Relaxed structures from a DFT study of an O vacancy holding one H in amorphous In2O3

They can include metastable forms and reference structures, such as a clean host or a free molecule. Learned potentials proposed many of the starting structures, and made any amorphous part.

A periodic cell (1 H, 72 In and 107 O atoms, charge +1), relaxed in r2SCAN:
180
Lattice="13.4645 0 0 0 13.4645 0 0 0 13.4645" pbc="T T T"
In 7.051 0.107 0.214
In 10.55 0.954 0.229
O 0.622 4.234 0.208
O 8.495 1.647 0.307
O 2.539 2.058 0.326
In 7.824 5.162 0.307
In 4.89 3.104 0.418
O 12.425 13.368 0.449
O 11.487 5.507 0.648
In 10.527 7.516 0.639
In 9.012 10.632 0.607
O 5.529 12.048 0.59
In 3.816 0.04 0.701
In 3.595 6.082 0.716
In 6.346 7.862 0.815
In 0.021 6.198 0.928
O 11.319 2.675 1.008
O 1.935 12.579 0.968
O 8.538 6.963 1.297
O 12.474 7.94 1.298
O 9.923 12.639 1.26
O 5.893 5.813 1.35
O 12.98 10.919 1.598
O 3.542 4.233 1.821
O 2.094 9.234 1.836
O 10.203 9.409 1.765
In 1.618 3.409 1.968
O 8.776 4.342 2.118
O 5.995 3.023 2.209
O 7.149 0.445 2.301
In 10.917 4.325 2.28
In 11.796 12.469 2.326
In 8.068 2.441 2.471
O 5.773 9.006 2.485
In 5.916 11.101 2.466
In 1.628 11.217 2.505
O 3.842 0.885 2.65
H 1.051 1.836 2.567
O 8.011 11.048 2.602
O 0.778 5.301 2.785
In 12.455 9.264 2.847
O 3.629 6.75 2.868
O 3.832 11.012 3.038
In 5.192 4.938 3.125
In 3.805 8.881 3.055
In 8.809 12.961 3.189
O 9.796 1.393 3.329
In 8.56 6.307 3.317
O 12.234 3.341 3.502
O 12.863 0.224 3.575
In 5.585 1.191 3.7
O 10.567 5.936 3.69
In 1.793 6.867 3.837
In 9.314 9.769 3.789
O 10.468 11.735 3.887
O 0.171 10.65 4.143
O 0.038 7.868 4.172
O 5.896 12.425 4.194
O 1.967 12.584 4.172
In 2.334 1.156 4.284
O 6.895 5.647 4.316
O 8.156 8.128 4.266
In 11.555 1.604 4.448
O 11.109 9.037 4.446
O 7.227 2.26 4.479
O 1.848 3.111 4.657
In 0.073 4.251 4.782
O 2.666 8.748 4.881
In 3.906 12.021 4.895
O 4.821 4.05 4.96
In 11.606 7.16 5.104
In 0.036 12.519 5.238
O 8.45 13.142 5.346
O 4.2 0.72 5.383
O 1.69 5.647 5.53
O 5.566 9.981 5.592
In 6.852 4.087 5.685
In 6.739 8.231 5.712
In 0.632 9.37 5.773
In 6.893 11.65 5.878
In 3.098 4.123 6.048
O 8.631 10.513 5.952
In 10.207 12.094 5.977
O 11.735 0.058 6.109
O 12.111 2.81 6.121
O 12.497 5.484 6.077
In 8.363 1.562 6.213
O 9.013 3.551 6.164
O 1.199 0.59 6.285
O 5.034 7.337 6.541
In 10.778 4.43 6.671
O 10.092 6.596 6.736
In 3.847 9.128 6.69
O 12.808 8.022 6.798
O 3.358 11.356 6.777
O 6.559 2.388 7.035
O 0.348 11.231 6.987
In 1.132 6.545 7.324
In 4.846 1.134 7.394
In 13.239 1.666 7.467
O 3.621 2.776 7.488
O 1.878 8.559 7.476
O 10.806 10.949 7.546
O 6.926 5.183 7.593
O 7.7 8.414 7.6
O 6.093 12.615 7.562
In 1.883 12.641 7.817
O 2.992 5.48 7.886
O 8.863 0.69 8.043
In 8.46 6.572 8.035
O 0.848 3.414 8.14
In 9.095 9.897 8.103
In 5.01 6.094 8.216
In 11.599 7.197 8.268
In 12.35 11.697 8.637
O 3.622 0.027 8.744
O 11.007 5.08 8.707
O 4.454 9.526 8.675
In 4.552 11.554 8.78
O 0.146 13.444 8.818
In 6.822 3.302 8.9
In 2.81 3.713 9.147
O -0.001 6.467 9.07
O 11.967 2.233 9.169
O 10.306 8.497 9.262
In 1.312 9.402 9.313
In 7.299 13.176 9.293
O 5.986 1.43 9.5
In 12.963 4.272 9.454
O 2.279 11.241 9.475
O 8.477 11.355 9.507
In 10.036 1.466 9.577
O 5.143 4.31 9.571
O 12.852 10.008 9.781
O 8.712 3.267 9.882
O 11.144 12.955 9.988
O 8.446 6.364 10.071
O 5.093 6.854 10.119
O 5.629 12.31 10.54
O 1.434 4.728 10.636
In 9.938 5.026 10.623
In 4.445 8.7 10.602
In 12.74 0.796 10.675
O 3.111 2.414 10.705
O 2.293 8.189 10.69
In 4.433 0.807 10.805
O 6.479 9.351 10.801
O 8.498 0.585 10.894
In 11.421 8.961 11.062
In 9.566 12.112 11.122
O 11.936 4.724 11.18
In 0.901 6.68 11.18
In 5.511 5.287 11.424
In 7.919 8.02 11.389
In 2.243 11.615 11.534
O 10.86 1.742 11.742
O 0.355 12.749 11.723
O 12.661 7.55 11.828
In 8.323 2.587 11.91
O 0.2 2.139 12.011
O 3.915 10.25 11.995
O 3.143 13.321 12.128
In 2.024 3.41 12.188
O 9.823 8.127 12.216
O 10.893 10.802 12.22
In 6.064 10.88 12.185
O 9.322 4.36 12.496
O 6.855 6.599 12.474
O 1.031 10.195 12.462
O 6.596 3.747 12.557
O 3.9 4.608 12.625
O 8.048 11.969 12.666
In 12.104 3.567 12.826
O 5.348 1.199 13.031
In 12.82 11.335 12.978
In 2.465 8.908 13.226
O 1.73 6.842 13.301
In 0.929 0.63 13.367
O 4.33 7.877 13.412
O 7.325 9.493 13.393

A periodic cell (1 H, 72 In and 107 O atoms, charge +1), relaxed in HSE06:
180
Lattice="13.4645 0 0 0 13.4645 0 0 0 13.4645" pbc="T T T"
In 7.029 0.119 0.231
O 0.622 4.242 0.191
In 10.534 0.966 0.257
O 8.481 1.64 0.312
O 2.441 2.023 0.318
In 7.844 5.176 0.294
In 4.979 3.16 0.41
O 12.382 13.35 0.448
O 11.491 5.517 0.644
In 10.509 7.538 0.634
O 5.514 12.074 0.608
In 3.788 0.1 0.691
In 3.574 6.069 0.712
In 8.921 10.648 0.658
In 6.301 7.861 0.803
In 0.01 6.2 0.93
O 11.33 2.686 0.997
O 1.93 12.606 0.966
O 5.878 5.811 1.337
O 8.534 6.961 1.29
O 12.451 7.937 1.296
O 9.9 12.647 1.279
O 12.97 10.919 1.592
O 10.149 9.421 1.738
O 3.551 4.219 1.8
O 2.103 9.28 1.812
In 1.625 3.417 1.923
O 8.784 4.326 2.086
O 6.006 3.035 2.224
O 7.154 0.46 2.313
In 10.911 4.336 2.266
In 11.764 12.435 2.322
In 8.064 2.452 2.506
O 5.713 9.007 2.466
In 5.878 11.09 2.463
In 1.639 11.246 2.495
H 1.04 1.904 2.63
O 7.973 11.052 2.638
O 3.84 0.907 2.656
O 0.775 5.279 2.781
In 12.502 9.257 2.841
O 3.587 6.747 2.851
In 5.203 4.928 3.116
In 3.762 8.872 3.06
O 3.813 10.999 3.084
In 8.796 12.961 3.199
In 8.553 6.321 3.304
O 9.775 1.385 3.351
O 12.165 3.345 3.534
O 12.825 0.193 3.558
O 10.553 5.973 3.632
In 5.588 1.161 3.693
In 9.314 9.749 3.774
In 1.79 6.82 3.865
O 10.435 11.707 3.879
O 0.062 7.865 4.148
O 0.204 10.645 4.138
O 5.876 12.419 4.197
O 1.965 12.617 4.162
In 2.354 1.173 4.29
O 6.933 5.564 4.259
O 8.132 8.13 4.279
In 11.546 1.582 4.447
O 11.117 9.008 4.392
O 7.197 2.245 4.497
O 1.834 3.091 4.737
In 0.068 4.209 4.768
O 2.676 8.713 4.909
In 3.89 12.036 4.906
O 4.811 4.133 4.982
In 11.62 7.142 5.062
In 0.041 12.521 5.226
O 4.204 0.728 5.387
O 8.451 13.147 5.357
O 1.671 5.633 5.564
O 5.577 10.011 5.64
In 6.845 4.084 5.688
In 6.78 8.317 5.776
In 0.649 9.364 5.767
In 6.894 11.677 5.88
O 12.444 5.445 5.989
O 8.613 10.516 5.968
In 10.2 12.077 5.957
O 11.723 0.025 6.072
O 12.114 2.769 6.135
In 3.099 4.125 6.066
In 8.347 1.562 6.225
O 9.014 3.532 6.158
O 1.189 0.567 6.302
O 5.09 7.38 6.594
In 10.778 4.4 6.651
O 10.106 6.583 6.73
In 3.863 9.136 6.704
O 12.848 7.975 6.761
O 3.356 11.361 6.776
O 6.555 2.4 7.047
O 0.349 11.226 6.967
In 1.191 6.577 7.346
In 4.846 1.144 7.396
In 13.25 1.656 7.478
O 3.64 2.793 7.505
O 1.893 8.582 7.495
O 10.804 10.975 7.543
O 6.944 5.185 7.588
O 7.757 8.418 7.634
O 6.099 12.627 7.566
In 1.879 12.627 7.817
O 3.02 5.479 7.896
In 8.48 6.559 8.014
O 8.843 0.712 8.056
In 9.129 9.905 8.123
O 0.852 3.375 8.185
In 5.037 6.088 8.224
In 11.623 7.168 8.227
In 12.354 11.691 8.631
O 3.622 0.028 8.726
O 11.024 5.054 8.679
O 4.453 9.557 8.687
In 4.56 11.574 8.775
O 0.142 13.425 8.815
In 6.832 3.284 8.914
O 0.01 6.43 9.037
O 11.966 2.204 9.181
In 2.803 3.712 9.151
O 10.378 8.496 9.227
In 1.336 9.427 9.33
In 7.306 13.169 9.301
O 5.982 1.419 9.497
In 12.963 4.261 9.451
O 2.285 11.262 9.493
O 8.501 11.354 9.516
In 10.038 1.443 9.581
O 5.188 4.32 9.583
O 12.879 10.018 9.76
O 8.712 3.255 9.888
O 8.499 6.382 10.046
O 11.152 12.961 10.002
O 5.077 6.851 10.122
O 5.642 12.299 10.527
O 1.442 4.728 10.648
In 9.944 5.006 10.59
In 4.461 8.706 10.591
In 12.748 0.78 10.666
O 3.115 2.42 10.702
O 2.298 8.184 10.675
In 4.427 0.807 10.775
O 6.494 9.333 10.838
O 8.504 0.565 10.887
In 11.436 8.959 11.037
In 9.573 12.107 11.134
O 11.925 4.7 11.158
In 0.915 6.679 11.168
In 5.514 5.293 11.428
In 7.933 7.996 11.375
In 2.259 11.627 11.551
O 10.789 1.764 11.767
O 12.68 7.556 11.778
O 0.371 12.766 11.751
In 8.402 2.585 11.927
O 0.159 2.133 12.005
O 3.923 10.233 11.989
O 10.952 10.806 12.147
O 3.217 13.294 12.113
In 2.012 3.384 12.181
O 9.819 8.159 12.21
In 6.051 10.884 12.191
O 6.638 3.765 12.549
O 9.33 4.395 12.473
O 6.859 6.604 12.468
O 1.054 10.212 12.466
O 3.916 4.593 12.626
O 8.044 11.976 12.683
In 12.096 3.575 12.816
In 12.827 11.326 12.968
O 5.338 1.237 13.077
In 2.467 8.906 13.222
O 1.714 6.847 13.309
In 0.851 0.634 13.405
O 4.305 7.849 13.405
O 7.251 9.527 13.448

A periodic cell (72 In and 108 O atoms), relaxed in r2SCAN:
180
Lattice="13.4645 0 0 0 13.4645 0 0 0 13.4645" pbc="T T T"
O 0.638 4.329 0.103
In 7.083 0.075 0.22
O 2.819 2.111 0.22
In 0.812 0.747 0.3
In 10.524 0.968 0.266
O 8.492 1.657 0.313
In 7.801 5.152 0.303
In 4.831 3.058 0.389
O 12.326 13.318 0.508
In 3.843 0.032 0.567
O 11.458 5.545 0.618
O 5.557 12.011 0.575
In 3.63 6.108 0.686
In 13.442 6.309 0.748
In 10.48 7.538 0.697
In 8.969 10.644 0.666
In 6.359 7.876 0.813
O 1.969 12.527 0.897
O 11.321 2.699 1.015
O 8.503 6.97 1.303
O 12.44 8.007 1.282
O 9.846 12.634 1.295
O 5.906 5.835 1.359
O 12.986 10.924 1.644
O 3.548 4.293 1.819
O 2.117 9.237 1.828
O 10.171 9.424 1.81
In 1.588 3.611 1.9
O 8.759 4.348 2.121
O 0.937 1.715 2.175
O 5.969 3.016 2.188
O 7.131 0.443 2.304
In 10.911 4.369 2.252
In 11.719 12.421 2.367
O 3.91 0.765 2.544
In 8.058 2.437 2.462
O 5.756 9.031 2.462
In 5.872 11.129 2.493
In 1.633 11.21 2.491
O 7.969 11.034 2.649
O 0.677 5.372 2.718
O 3.622 6.762 2.862
In 12.463 9.262 2.888
In 5.188 4.944 3.112
In 3.806 8.882 3.087
O 3.807 11.01 3.098
In 8.758 12.953 3.235
O 9.774 1.368 3.336
In 8.534 6.307 3.317
O 12.09 3.381 3.582
O 10.56 6.019 3.616
O 12.756 0.139 3.66
In 5.562 1.222 3.685
In 2.182 1.144 3.792
In 1.773 6.847 3.807
In 9.301 9.766 3.839
O 10.414 11.714 3.935
O 1.91 12.605 4.134
O 0.035 7.857 4.186
O 0.184 10.634 4.184
O 5.883 12.436 4.221
O 6.88 5.647 4.327
O 8.151 8.117 4.289
In 11.522 1.588 4.478
O 7.233 2.26 4.471
O 1.817 3.076 4.472
O 11.11 9.037 4.479
In 0.05 4.216 4.761
O 4.815 4.034 4.934
O 2.658 8.708 4.889
In 3.85 12.146 4.889
In 11.6 7.145 5.103
O 4.157 0.796 5.3
In 0.032 12.502 5.297
O 8.434 13.13 5.386
O 1.679 5.579 5.486
O 5.592 9.937 5.591
In 6.843 4.067 5.671
In 6.752 8.199 5.75
In 0.639 9.35 5.793
In 6.873 11.62 5.882
In 3.052 3.999 5.955
O 8.628 10.503 5.998
In 10.192 12.088 6.035
O 12.487 5.461 6.056
O 11.712 0.042 6.198
In 8.37 1.553 6.229
O 12.114 2.776 6.154
O 9.014 3.542 6.166
O 1.159 0.538 6.355
O 5.031 7.327 6.547
In 10.788 4.399 6.676
O 10.097 6.575 6.737
In 3.857 9.139 6.669
O 12.823 7.981 6.802
O 3.366 11.37 6.753
O 6.559 2.37 7.021
O 0.358 11.188 7.04
In 4.842 1.109 7.312
In 1.148 6.509 7.296
In 13.214 1.604 7.511
O 3.642 2.767 7.45
O 1.897 8.529 7.467
O 6.929 5.163 7.576
O 7.728 8.381 7.63
O 10.832 10.909 7.571
O 6.111 12.625 7.551
O 2.98 5.443 7.841
In 1.889 12.642 7.848
In 8.473 6.529 8.045
O 8.91 0.694 8.065
O 0.839 3.391 8.104
In 9.124 9.859 8.136
In 4.987 6.054 8.188
In 11.612 7.169 8.274
O 3.662 0.034 8.713
O 11.005 5.055 8.707
O 4.463 9.539 8.654
In 12.36 11.668 8.685
In 4.571 11.563 8.782
In 6.836 3.295 8.882
O 0.163 13.402 8.913
In 2.798 3.687 9.096
O 0.017 6.432 9.059
O 12.012 2.203 9.233
O 10.351 8.463 9.306
In 1.349 9.412 9.288
In 7.348 13.161 9.287
In 12.966 4.251 9.443
O 6.062 1.428 9.504
O 2.299 11.251 9.493
O 8.523 11.337 9.516
In 10.079 1.44 9.638
O 5.148 4.292 9.552
O 12.882 9.956 9.805
O 8.718 3.243 9.891
O 11.174 12.927 10.041
O 8.451 6.335 10.079
O 5.098 6.844 10.079
O 5.706 12.278 10.493
O 3.114 2.375 10.63
O 1.44 4.678 10.602
In 9.931 4.991 10.645
O 2.332 8.17 10.631
In 4.472 8.696 10.575
In 4.505 0.823 10.764
In 12.794 0.765 10.783
O 6.508 9.332 10.786
O 8.532 0.568 10.924
In 0.991 6.649 11.137
In 11.499 8.891 11.119
O 11.926 4.684 11.17
In 9.603 12.065 11.15
In 5.508 5.293 11.4
In 7.952 8.012 11.401
In 2.202 11.643 11.563
O 10.936 1.702 11.774
In 8.227 2.564 11.903
O 12.755 7.462 11.894
O 0.391 12.783 11.872
O 3.923 10.237 11.967
O 3.328 13.22 12.031
In 2.062 3.354 12.146
O 0.247 2.098 12.163
O 9.869 8.048 12.214
O 10.941 10.746 12.232
In 6.072 10.872 12.16
O 9.282 4.311 12.5
O 6.861 6.593 12.462
O 1.027 10.162 12.452
O 6.556 3.754 12.554
O 3.896 4.646 12.592
O 8.068 11.943 12.661
In 12.134 3.546 12.824
O 5.463 1.18 12.943
In 12.842 11.334 13.021
In 2.517 8.94 13.219
O 1.786 6.886 13.27
O 4.374 7.892 13.382
O 7.366 9.465 13.358
